Relaxed structures: amorphous In76Si13Sn6W5 oxide

A learned potential made each cell by melting and quenching, and DFT then relaxed it at 0 K.

A cell of the glass, with its volume free (In28O62Si5Sn2W2), relaxed in r2SCAN+rVV10:
99
Lattice="11.0188 0 0 0 11.0188 0 0 0 11.0188" pbc="T T T"
O 0.509 2.174 0.077
Si 9.9 2.399 0.144
In 1.703 9.714 0.335
In 7.888 10.705 0.255
O 7.763 6.001 0.377
Si 6.238 5.428 0.491
O 1.002 5.104 0.563
O 5.137 6.58 0.677
Si 4.675 0.517 0.875
In 9.838 5.437 0.938
O 8.579 8.856 0.906
O 3.701 10.245 1.1
In 2.343 3.27 1.217
O 6.191 11.011 1.309
O 2.622 8.076 1.563
O 9.446 2.411 1.729
O 6.078 4.34 1.685
O 4.051 1.763 1.758
O 0.413 10.4 1.808
O 10.784 7.145 1.93
Sn 1.714 6.383 1.962
O 3.184 5.003 2.102
In 9.922 9.049 2.423
O 8.652 0.002 2.451
In 10.825 1.155 2.726
In 7.729 3.461 2.732
O 9.209 4.928 2.788
O 1.284 2.613 2.87
In 4.03 8.841 2.979
O 6.616 1.728 3.172
In 4.864 5.135 3.345
W 7.011 10.856 3.389
O 7.291 9.044 3.503
O 5.172 7.168 3.631
O 5.135 10.585 3.577
In 4.48 1.65 3.842
O 1.302 6.002 3.861
In 10.213 6.289 4.086
O 6.58 4.331 4.211
O 3.691 3.65 4.427
In 1.467 3.998 4.425
O 10.113 8.49 4.374
O 10.634 0.581 4.686
O 3.053 8.809 4.79
In 6.745 7.62 4.992
O 7.517 0.158 5.094
O 3.17 0.919 5.321
O 10.59 4.526 5.263
O 8.456 6.38 5.25
In 9.457 10.099 5.626
O 5.664 1.997 5.796
In 7.585 4.565 5.934
In 1.239 0.691 5.995
O 8.338 2.648 6.188
O 1.489 2.824 6.166
Si 3.788 8.427 6.158
O 5.407 8.663 6.267
In 3.646 2.789 6.382
O 6.046 5.921 6.397
O 8.144 8.712 6.494
O 3.539 6.825 6.568
W 7.047 1.43 6.895
In 10.55 3.488 7.045
O 0.144 10.161 7.013
In 9.329 7.025 7.096
O 8.553 0.378 7.266
Si 4.712 5.939 7.336
O 3.179 9.404 7.378
O 4.265 4.375 7.637
O 8.957 4.881 7.578
O 5.909 0.005 7.651
O 0.257 7.193 7.728
O 0.071 1.62 8.022
In 6.679 8.947 8.064
O 3.496 1.705 8.179
O 6.671 2.49 8.308
In 1.309 8.926 8.277
O 0.9 4.168 8.506
O 5.079 6.687 8.696
O 7.906 7.217 8.697
Sn 4.14 10.843 8.718
In 9.963 0.025 8.768
In 1.636 2.332 9.227
In 4.88 3.071 9.401
In 8.11 5.161 9.417
In 0.963 5.935 9.423
O 8.16 9.873 9.374
O 5.156 9.32 9.576
O 2.273 10.689 9.553
O 2.145 7.657 9.882
O 10.934 9.459 9.895
O 6.186 4.523 10.11
O 10.044 6.305 10.069
In 9.203 8.158 10.132
O 4.86 1.018 10.342
O 3.073 3.361 10.35
In 4.194 7.626 10.265
O 9.179 1.116 10.456
O 9.345 3.778 10.552

A cell of the glass, with its volume free (In28O62Si5Sn2W2), relaxed in r2SCAN+rVV10:
99
Lattice="10.8885 0 0 0 10.8885 0 0 0 10.8885" pbc="T T T"
O 5.68 8.597 0.07
O 6.79 3.656 0.384
O 9.119 1.437 0.524
O 1.891 8.574 0.638
Sn 2.383 3.501 0.682
O 5.881 0.548 1.016
O 1.103 5.145 1.047
In 10.789 8.137 0.973
In 5.394 5.092 1.243
O 7.031 6.457 1.346
O 9.964 10.048 1.285
Si 6.285 7.943 1.425
In 0.717 0.543 1.673
O 9.116 4.368 1.84
O 1.166 2.545 1.907
In 7.748 2.57 1.897
O 3.703 4.187 1.953
In 3.181 8.78 2.234
O 4.898 7.447 2.261
O 9.689 7.211 2.431
O 7.183 8.839 2.417
Si 5.637 0.399 2.59
O 2.22 10.578 2.775
In 0.083 4.049 2.85
O 6.406 4.136 2.868
O 7.159 0.746 3.216
O 4.576 1.501 3.158
In 8.03 5.625 3.181
O 4.862 9.941 3.177
In 8.712 10.05 3.241
O 10.202 0.788 3.285
O 1.884 7.665 3.36
In 4.577 3.445 3.785
O 8.544 2.961 3.896
Sn 10.876 7.287 4.005
O 0.879 5.376 4.219
In 5.726 8.271 4.27
In 3.091 0.477 4.455
O 10.1 9.105 4.484
O 0.447 2.769 4.649
O 6.764 6.451 4.617
O 4.24 5.238 4.671
Si 10.689 1.293 4.753
O 9.379 6.066 4.83
In 2.657 6.458 5.002
O 7.354 9.13 5.256
O 3.391 2.396 5.38
O 6.13 3.202 5.383
O 4.027 8.008 5.427
O 0.988 0.391 5.471
W 7.856 2.434 5.475
O 9.313 1.101 5.664
O 0.817 7.434 5.895
In 5.664 5.201 6.143
In 8.166 7.252 6.123
O 4.292 10.839 6.054
In 0.041 5.423 6.396
In 0.214 9.462 6.359
O 6.899 1.143 6.523
O 8.517 3.646 6.52
In 1.838 2.918 6.592
O 2.218 5.114 6.725
In 4.732 1.763 7.039
In 7.434 10.171 7.075
O 6.41 6.737 7.239
In 3.905 9.153 7.16
O 0.093 3.556 7.279
O 9.189 9.065 7.308
O 9.456 6.284 7.519
O 1.831 9.437 7.628
O 4.695 3.981 7.671
O 2.59 1.625 8.158
O 5.834 9.448 8.229
In 9.466 3.141 8.515
In 3.171 5.471 8.587
O 3.784 7.552 8.6
O 9.673 1.057 8.727
O 5.633 1.503 8.91
O 7.784 4.18 8.945
In 9.488 7.699 8.963
In 5.852 7.33 9.165
O 1.324 6.543 9.311
In 5.903 3.498 9.387
In 2.034 8.614 9.492
Si 2.511 0.986 9.679
O 3.383 10.448 9.694
O 1.929 4.252 9.779
O 7.765 7.067 9.848
O 10.541 9.307 9.83
O 7.929 10.296 9.947
O 10.299 4.252 10.047
O 4.905 5.415 10.062
In 5.554 10.628 10.051
W 9.526 0.084 10.248
Si 0.607 5.377 10.328
O 1.015 0.703 10.398
O 3.313 1.97 10.728
In 8.433 5.214 10.723
O 10.224 6.558 10.673

A cell of the glass, with its volume free (In28O62Si5Sn2W2), relaxed in r2SCAN+rVV10:
99
Lattice="10.9318 0 0 0 10.9318 0 0 0 10.9318" pbc="T T T"
In 2.552 4.673 0.013
O 2.779 2.57 0.309
O 0.459 4.155 0.391
O 4.7 4.558 0.532
In 8.614 7.041 0.627
O 3.303 9.269 0.748
O 6.039 9.721 0.652
Si 9.551 0.699 0.935
O 5.029 1.349 1.234
O 5.04 7.317 1.194
O 8.078 1.111 1.328
Si 4.789 8.924 1.311
O 10.744 1.748 1.411
In 1.313 9.808 1.64
O 10.089 10.247 1.622
O 2.429 5.822 1.713
O 9.02 4.768 1.884
O 0.378 8.081 2.083
In 3.283 1.76 2.245
In 6.508 0.295 2.297
In 4.341 5.609 2.424
In 10.636 3.513 2.538
O 8.27 7.431 2.597
O 4.944 9.426 2.871
O 2.357 10.911 3.031
O 1.649 2.557 3.208
Sn 7.657 4.912 3.255
In 1.239 6.704 3.262
In 9.647 8.898 3.256
O 6.699 3.148 3.477
O 6.054 6.046 3.471
O 4.088 3.709 3.609
O 7.564 9.97 3.736
In 6.544 8.09 3.808
O 4.974 1.235 3.876
O 0.536 4.918 3.855
O 9.985 2.269 4.148
O 3.191 6.507 4.214
Si 5.33 2.813 4.276
In 0.702 0.982 4.446
In 2.195 3.995 4.678
O 10.799 7.597 4.746
In 3.92 10.363 4.652
O 10.29 10.236 4.768
O 8.329 4.841 5.065
O 4.822 8.472 5.207
O 7.883 7.746 5.446
Si 3.82 7.225 5.562
O 2.002 10.558 5.6
In 8.989 2.927 5.845
In 8.323 9.951 5.842
O 1.771 2.29 5.94
O 5.317 3.071 5.877
In 9.603 6.291 5.97
O 7.879 1.029 6.25
O 4.821 6.207 6.348
In 0.642 9.081 6.257
O 10.49 4.469 6.404
O 4.57 0.248 6.502
O 2.58 7.765 6.459
O 2.398 4.702 6.71
In 6.536 7.213 7.237
In 2.817 0.955 7.287
In 6.092 1.474 7.274
O 10.248 2.01 7.366
Sn 0.788 3.396 7.438
In 4.38 4.349 7.423
O 0.068 7.39 7.491
O 9.904 9.873 7.475
O 7.71 3.356 7.589
O 7.405 9.115 7.615
O 8.383 6.252 7.859
In 1.936 6.515 8.036
O 1.847 10.18 8.186
In 9.037 0.694 8.358
O 4.54 2.455 8.429
O 6.023 5.196 8.405
In 9.346 8.089 8.603
O 1.774 2.2 8.695
O 7.04 0.65 8.982
O 0.833 4.902 8.96
O 5.463 7.873 8.99
W 7.619 4.41 9.08
O 3.441 5.444 9.184
O 4.292 10.421 9.377
In 6.527 9.618 9.523
O 9.401 4.141 9.624
O 2.356 7.937 9.588
W 2.71 9.687 9.697
O 6.865 3.204 10.12
O 9.911 0.804 10.244
Si 10.642 5.026 10.15
In 5.23 6.263 10.216
O 8.394 8.706 10.298
O 10.303 6.564 10.429
In 0.883 1.872 10.522
In 4.917 2.504 10.503
O 7.352 5.822 10.463
O 1.574 10.771 10.737

A cell of the glass, with its volume free (In28O62Si4Sn3W2), relaxed in r2SCAN+rVV10:
99
Lattice="10.9829 0 0 0 10.9829 0 0 0 10.9829" pbc="T T T"
O 8.656 1.38 0.192
Si 5.078 2.774 0.412
O 1.066 4.437 0.423
In 9.799 8.15 0.388
O 2.536 9.719 0.414
In 4.429 10.468 0.385
O 7.384 10.164 0.605
O 5.854 6.546 0.69
O 3.135 6.357 0.79
O 0.705 7.489 0.831
O 10.03 10.179 0.802
In 7.774 5.925 1.038
O 4.452 1.51 1.288
In 1.038 10.887 1.324
In 10.47 3.168 1.389
O 8.473 3.964 1.419
O 5.754 3.76 1.491
W 8.533 0.239 1.682
O 1.469 2.021 1.704
Sn 1.457 5.871 1.853
In 4.683 5.635 2.116
O 8.874 7.386 2.072
O 7.08 1.252 2.424
O 5.046 10.102 2.369
O 9.821 1.428 2.546
O 0.182 4.454 2.925
O 2.91 4.709 2.871
In 7.309 3.341 3.042
O 8.58 10.109 3.13
Sn 5.196 0.964 3.227
O 6.817 5.451 3.152
O 0.632 10.349 3.28
In 2.073 2.958 3.492
O 1.295 6.941 3.579
O 4.302 6.926 3.663
In 9.03 8.233 3.923
O 3.286 1.273 4.024
In 5.114 8.765 4.031
O 5.675 2.692 4.208
In 10.593 0.729 4.474
Si 7.217 6.178 4.537
O 6.958 7.807 4.512
In 1.263 8.813 4.516
O 8.594 3.187 4.767
In 10.208 4.518 4.779
O 8.833 6.146 4.778
O 3.255 9.435 4.757
In 2.788 6.125 4.897
O 0.599 2.541 5.008
O 5.237 10.861 4.981
O 10.319 8.741 5.447
O 3.167 4.155 5.479
W 3.349 0.183 5.672
O 6.369 5.354 5.691
O 9.041 0.338 5.789
O 1.573 10.931 5.77
O 0.734 5.144 6.014
In 4.957 3.378 6.091
O 1.898 7.609 6.196
O 4.576 7.161 6.292
In 8.076 2.048 6.433
O 3.38 1.812 6.698
In 1.669 3.334 6.739
Si 5.679 6.188 6.969
O 6.111 1.989 7.076
In 0.226 6.864 7.241
In 9.609 9.869 7.217
O 3.934 10.373 7.325
In 3.381 8.274 7.569
O 6.811 7.068 7.684
O 5.014 4.945 7.793
O 0.002 0.281 7.919
O 9.664 5.384 7.89
O 9.718 8.056 8.146
O 8.634 2.442 8.314
In 5.178 0.938 8.541
O 1.315 3.213 8.706
O 1.763 8.962 8.702
Sn 8.369 6.61 8.831
O 1.352 6.327 8.935
O 8.277 10.562 8.917
In 1.834 10.952 8.877
O 4.113 7.461 9.326
In 9.929 1.23 9.428
In 0.044 4.867 9.529
O 3.478 0.975 9.734
O 5.74 10.173 9.682
O 7.122 5.155 9.788
In 4.959 5.688 9.942
Si 7.328 9.768 9.981
In 7.909 3.256 10.136
O 7.814 8.217 10.101
O 6.068 2.179 10.235
O 10.026 3.236 10.318
O 0.809 0.949 10.449
In 2.252 7.709 10.385
In 2.126 2.692 10.606
O 3.982 3.726 10.626
O 9.45 6.22 10.557

A cell of the glass, with its volume free (In30O65Si5Sn2W2), relaxed in r2SCAN+rVV10:
104
Lattice="11.0667 0 0 0 11.0667 0 0 0 11.0667" pbc="T T T"
Sn 10.28 9.918 0.013
O 9.384 0.804 0.1
O 2.664 10.839 0.058
In 4.763 6.693 0.207
O 0.423 8.335 0.16
In 7.206 9.185 0.259
In 1.533 4.175 0.526
O 6.354 5.117 0.807
In 4.698 3.461 1.014
O 3.469 5.284 1.103
O 0.412 2.312 1.198
W 9.629 2.335 1.246
O 9.021 8.861 1.233
In 2.039 9.311 1.308
Si 6.666 0.902 1.453
O 8.781 6.067 1.528
O 6.431 7.53 1.468
In 10.74 6.831 1.58
O 7.546 2.262 1.689
Si 7.215 6.132 1.834
O 0.161 10.391 1.809
O 5.144 1.374 1.892
O 4.044 9.331 2.099
O 7.215 10.619 2.163
O 0.958 4.986 2.411
O 9.727 3.6 2.643
O 1.584 7.65 2.563
O 9.534 1.099 2.766
In 9.193 10.069 2.887
O 4.225 3.751 3.121
In 2.755 5.886 3.112
In 4.134 0.225 3.303
In 0.545 1.022 3.255
O 6.901 5.423 3.298
O 4.619 6.943 3.431
O 10.19 8.11 3.533
Si 4.422 8.575 3.488
O 2.132 10.813 3.472
In 7.991 3.689 3.679
O 5.449 9.726 4.078
In 0.169 4.342 4.238
In 1.062 8.93 4.178
O 6.382 2.682 4.533
Si 4.774 3.141 4.522
O 3.2 8.642 4.571
O 10.529 10.576 4.599
O 9.353 5.214 4.69
O 0.794 2.437 4.761
O 7.107 7.769 4.812
O 4.052 1.697 4.88
O 1.588 5.771 4.963
In 5.825 6.104 5.044
In 9.053 7.287 5.021
O 8.025 11.008 5.518
O 4.622 4.384 5.591
O 8.813 2.965 5.693
In 6.523 9.471 5.889
Si 9.581 10.563 5.941
O 1.236 8.5 6.199
In 7.287 1.747 6.349
O 7.301 5.213 6.417
O 9.513 9.017 6.397
In 3.415 8.54 6.627
O 10.921 4.282 6.684
W 8.977 4.547 6.743
O 4.714 6.873 6.737
O 4.755 10.198 6.747
In 0.731 6.435 6.801
In 0.96 2.424 6.916
O 9.604 6.396 6.932
In 3.871 1.067 6.978
O 10.257 0.432 7.069
O 1.908 0.506 7.401
O 5.632 2.18 7.439
O 2.915 2.972 7.503
In 3.829 4.814 7.644
O 7.163 8.547 7.593
In 0.796 9.819 7.842
O 2.186 5.977 8.16
O 8.647 3.827 8.347
O 7.833 1.116 8.377
In 6.043 7.102 8.437
In 9.017 7.971 8.414
O 0.038 7.895 8.488
O 2.657 8.917 8.517
O 0.426 2.423 9.006
O 4.254 0.614 9.149
In 9.773 1.261 9.065
Sn 6.08 1.43 9.315
O 4.95 5.581 9.318
O 7.818 6.466 9.409
O 0.244 10.841 9.608
In 2.068 1.302 9.824
In 1.543 7.158 9.8
O 8.754 9.519 9.792
In 3.949 9.711 9.947
O 5.623 8.479 10.105
In 7.553 4.573 10.164
O 6.037 3.072 10.372
O 0.45 5.722 10.89
O 6.512 0.284 10.964
O 2.955 2.838 10.981
O 9.142 3.468 10.996
O 3.112 7.921 10.986

A cell of the glass, with its volume free (In28O61Si5Sn3W), relaxed in r2SCAN+rVV10:
98
Lattice="10.8364 0 0 0 10.8364 0 0 0 10.8364" pbc="T T T"
In 4.634 3.537 0.042
In 2.148 9.805 0.117
O 0.477 0.462 0.527
O 8.424 5.004 0.626
O 6.062 10.819 0.684
In 1.796 4.431 1.019
O 8.562 1.823 1.062
Sn 4.058 6.699 1.115
O 1.909 6.46 1.162
O 6.184 6.871 1.226
In 10.169 8.453 1.218
O 3.394 0.136 1.62
O 8.2 9.281 1.6
O 5.181 2.29 1.787
O 4.093 4.714 1.787
O 1.288 9.028 1.876
O 10.594 4.339 1.98
Si 9.173 5.168 2.018
W 5.129 0.262 2.176
In 7.153 2.865 2.279
In 1.103 0.792 2.428
In 8.754 0.297 2.484
O 9.428 6.725 2.524
O 1.782 3.022 2.693
In 6.964 7.993 2.898
O 5.515 9.507 2.9
O 3.973 7.406 2.977
O 6.97 0.939 3.229
O 8.309 4.396 3.165
O 10.382 10.233 3.176
Si 0.289 3.458 3.323
O 10.367 2.05 3.469
In 4.037 3.553 3.532
In 2.271 8.451 3.52
O 4.567 0.823 4.075
O 2.073 10.752 4.077
O 6.017 3.274 4.169
O 6.541 6.543 4.403
O 0.384 4.54 4.506
O 8.346 8.67 4.54
In 9.664 6.951 4.657
O 3.432 5.11 4.826
O 0.498 8.074 4.845
Si 3.186 0.787 4.958
O 2.928 2.403 5.01
In 4.569 6.842 4.996
In 7.304 4.576 5.135
In 0.061 10.277 5.174
In 6.445 1.367 5.326
O 3.072 8.202 5.402
O 6.508 10.172 5.803
O 9.03 0.056 5.915
In 1.954 4.08 5.88
Si 7.992 9.618 5.875
O 8.782 5.8 6.042
O 0.758 1.19 6.144
O 8.027 2.755 6.061
O 3.316 0.02 6.351
In 1.585 7.798 6.748
In 9.837 2.072 6.865
O 6.172 4.851 6.98
O 5.209 7.327 7.047
O 8.366 8.618 7.147
O 5.677 1.875 7.19
O 0.341 3.744 7.21
In 7.227 6.849 7.197
O 0.523 9.577 7.214
Sn 1.841 0.314 7.71
O 3.004 4.271 7.655
O 0.113 6.907 7.987
In 4.481 5.572 8.202
O 2.917 7.174 8.211
In 6.971 3.373 8.278
In 10.05 5.018 8.362
Si 4.953 1.202 8.5
O 3.338 1.536 8.51
O 8.19 5.721 8.685
In 4.416 8.693 8.697
In 9.921 8.717 8.7
O 0.524 1.474 8.772
O 8.959 2.834 8.75
O 5.449 10.511 8.821
O 2.609 9.825 8.949
In 1.833 3.17 8.951
O 6.343 7.868 9.38
O 8.906 10.456 9.466
O 5.656 2.194 9.628
O 6.059 4.783 9.798
In 1.676 6.729 9.84
O 0.683 4.789 9.911
In 9.759 1.392 10.198
O 3.645 5.568 10.195
O 0.522 8.48 10.264
In 7.226 9.579 10.289
Sn 7.302 6.329 10.42
O 8.795 7.772 10.418
O 2.651 2.884 10.828
O 3.737 8.337 10.799
